Relaxed crystal structures

CeRuAsN (P4/nmm), relaxed in r2SCAN+rVV10:
{"group": "P4/nmm", "origin": 2, "cell": {"a": 4.049, "c": 8.223}, "sites": [["Ce", "2c", 0.25, 0.25, 0.3696], ["Ru", "2a", 0.75, 0.25, 0], ["As", "2c", 0.25, 0.25, 0.8412], ["N", "2b", 0.75, 0.25, 0.5]]}

BaIrAs2 (Cmcm), relaxed in r2SCAN+rVV10:
{"group": "Cmcm", "cell": {"a": 4.632, "b": 17.187, "c": 4.548}, "sites": [["Ba", "4c", 0, 0.1033, 0.25], ["Ir", "4c", 0, 0.3096, 0.25], ["As", "4c", 0, 0.4516, 0.25], ["As", "4c", 0, 0.751, 0.25]]}

PdTl2As (R3m), relaxed in r2SCAN+rVV10:
{"group": "R3m", "cell": {"a": 4.219, "c": 19.799}, "sites": [["Pd", "3a", 0, 0, 0], ["Tl", "3a", 0, 0, 0.2338], ["Tl", "3a", 0, 0, 0.4404], ["As", "3a", 0, 0, 0.6719]]}

BaRhAs2 (Cmcm), relaxed in r2SCAN+rVV10:
{"group": "Cmcm", "cell": {"a": 4.629, "b": 17.132, "c": 4.544}, "sites": [["Ba", "4c", 0, 0.1036, 0.25], ["Rh", "4c", 0, 0.3098, 0.25], ["As", "4c", 0, 0.4537, 0.25], ["As", "4c", 0, 0.7498, 0.25]]}

TiMo3As4 (Pm), relaxed in r2SCAN+rVV10:
{"group": "Pm", "cell": {"a": 6.015, "b": 3.399, "c": 6.39, "beta": 90.41}, "sites": [["Ti", "1a", 0, 0, 0], ["Mo", "1a", 0.4924, 0, 0.1295], ["Mo", "1b", 0.4794, 0.5, 0.4983], ["Mo", "1b", 0.976, 0.5, 0.6318], ["As", "1a", 0.1829, 0, 0.3914], ["As", "1a", 0.6817, 0, 0.7455], ["As", "1b", 0.3013, 0.5, 0.8793], ["As", "1b", 0.7924, 0.5, 0.24]]}

VWAsP (Pmn21), relaxed in r2SCAN+rVV10:
{"group": "Pmn2_1", "cell": {"a": 3.303, "b": 5.763, "c": 6.241}, "sites": [["V", "2a", 0, 0.2326, 0], ["W", "2a", 0, 0.7549, 0.1253], ["As", "2a", 0, 0.5618, 0.7418], ["P", "2a", 0, 0.0538, 0.3865]]}
